Relaxed structures: Pd(001) on ZnGa2O4(001) (spinel structure)

The metal film is strained to fit the substrate, and the learned potential PET-MAD placed it. DFT then relaxed the substrate's upper half and the film's two nearest planes, with the rest of the film rigid.

The substrate's slab alone (16 Ga, 32 O and 8 Zn atoms), relaxed in r2SCAN+rVV10:
56
Lattice="5.8736 5.8736 0 -5.8736 5.8736 0 0 0 25.9486" pbc="T T F"
O 2.925 5.505 5.52
Zn 2.903 7.26 5.5
O -0.064 3.116 5.792
O 0.06 5.662 5.837
O 0.049 8.982 5.816
O -0.075 11.529 5.812
O -2.947 3.091 5.965
O 2.936 3.104 6.032
Ga 1.412 4.307 5.982
Ga -1.386 4.456 6.042
O -2.939 5.584 6.001
Ga -1.425 10.181 5.978
Ga 1.374 10.328 6.044
Zn -0.024 1.449 6.78
Zn -0.017 7.323 6.826
O 1.624 4.416 7.949
Ga -2.933 5.865 7.937
Ga -2.932 8.774 7.93
O -4.261 4.379 7.982
O -1.622 4.367 7.987
O 4.241 4.427 7.955
O -4.289 7.319 7.998
O -1.61 7.319 8.068
O 1.628 7.296 8.074
O 4.234 7.297 8.084
Ga 2.927 8.798 8.084
Ga 2.926 5.813 8.22
Zn 0 4.405 9.057
Zn 0 10.279 9.057
Ga 1.422 1.458 9.938
O -2.959 6.034 10.04
Ga -1.459 7.332 10.002
O -2.959 8.638 10.029
O 2.922 8.671 10.042
O 0 0.151 10.133
O 0.012 2.778 10.128
O -0.018 6.021 10.135
O 2.922 5.989 10.111
O -0.029 8.654 10.13
Ga 1.473 7.346 10.172
Ga 4.375 7.347 10.168
Zn -2.949 4.391 11.279
Zn 2.924 4.379 11.323
O -1.269 1.468 12.085
Ga -0.094 2.999 12.082
Ga 0.073 5.791 12.077
Ga 5.779 5.8 12.08
O 1.227 7.341 12.099
Ga 0.073 8.882 12.079
O -1.237 7.331 12.225
O 1.181 1.458 12.286
O 1.259 4.328 12.305
O -1.287 4.465 12.279
O -1.281 10.205 12.303
O 1.265 10.341 12.28
Zn -2.961 7.311 12.569

The substrate's slab alone (16 Ga, 32 O and 8 Zn atoms), relaxed in r2SCAN+rVV10:
56
Lattice="5.8736 5.8736 0 -5.8736 5.8736 0 0 0 25.9486" pbc="T T F"
O 2.925 5.505 5.52
Zn 2.903 7.26 5.5
O -0.064 3.116 5.792
O 0.06 5.662 5.837
O 0.049 8.982 5.816
O -0.075 11.529 5.812
O -2.947 3.091 5.965
O 2.936 3.104 6.032
Ga 1.412 4.307 5.982
Ga -1.386 4.456 6.042
O -2.939 5.584 6.001
Ga -1.425 10.181 5.978
Ga 1.374 10.328 6.044
Zn -0.024 1.449 6.78
Zn -0.017 7.323 6.826
O 1.624 4.416 7.949
Ga -2.933 5.865 7.937
Ga -2.932 8.774 7.93
O -4.261 4.379 7.982
O -1.622 4.367 7.987
O 4.241 4.427 7.955
O -4.289 7.319 7.998
O -1.61 7.319 8.068
O 1.628 7.296 8.074
O 4.234 7.297 8.084
Ga 2.927 8.798 8.084
Ga 2.926 5.813 8.22
Zn 0 4.405 9.057
Zn 0 10.279 9.057
Ga 1.408 1.458 9.888
O -2.983 6.033 10.035
Ga -1.482 7.332 10.025
O -2.982 8.639 10.025
O 2.913 8.669 10.041
O -0.027 6.018 10.128
O 2.913 5.989 10.11
O -0.038 8.656 10.123
O 0.011 0.156 10.162
O 0.023 2.772 10.156
Ga 1.459 7.345 10.172
Ga 4.369 7.347 10.179
Zn -2.956 4.388 11.282
Zn 2.917 4.381 11.328
O -1.302 1.468 12.076
Ga -0.098 2.98 12.132
Ga 0.049 5.779 12.065
Ga 5.775 5.818 12.128
O -1.316 7.332 12.142
O 1.178 7.34 12.107
Ga 0.05 8.893 12.067
O 1.25 4.33 12.296
O -1.296 4.454 12.293
O -1.29 10.215 12.316
O 1.257 10.339 12.272
O 1.097 1.456 12.596
Zn -3.021 7.306 12.61

The strained film alone (36 Pd atoms), relaxed in r2SCAN+rVV10:
36
Lattice="5.8736 5.8736 0 -5.8736 5.8736 0 0 0 25.9486" pbc="T T F"
Pd -0.725 2.283 14.803
Pd -2.682 4.241 14.803
Pd 1.233 4.241 14.803
Pd -4.64 6.199 14.803
Pd -0.725 6.199 14.803
Pd 3.191 6.199 14.803
Pd -2.683 8.157 14.803
Pd 1.233 8.157 14.803
Pd -0.725 10.115 14.803
Pd 1.234 2.284 16.702
Pd -0.724 4.242 16.702
Pd 3.192 4.242 16.702
Pd -2.682 6.2 16.702
Pd 1.234 6.2 16.702
Pd 5.15 6.2 16.702
Pd -0.724 8.157 16.702
Pd 3.192 8.157 16.702
Pd 1.234 10.115 16.702
Pd -0.722 2.285 18.611
Pd -2.68 4.243 18.611
Pd 1.236 4.243 18.611
Pd -4.638 6.201 18.611
Pd -0.722 6.201 18.611
Pd 3.193 6.201 18.611
Pd -2.68 8.159 18.611
Pd 1.236 8.159 18.611
Pd -0.722 10.117 18.611
Pd 1.236 2.285 20.556
Pd -0.722 4.243 20.556
Pd 3.193 4.243 20.556
Pd -2.68 6.201 20.556
Pd 1.236 6.201 20.556
Pd 5.151 6.201 20.556
Pd -0.722 8.159 20.556
Pd 3.193 8.159 20.556
Pd 1.236 10.117 20.556
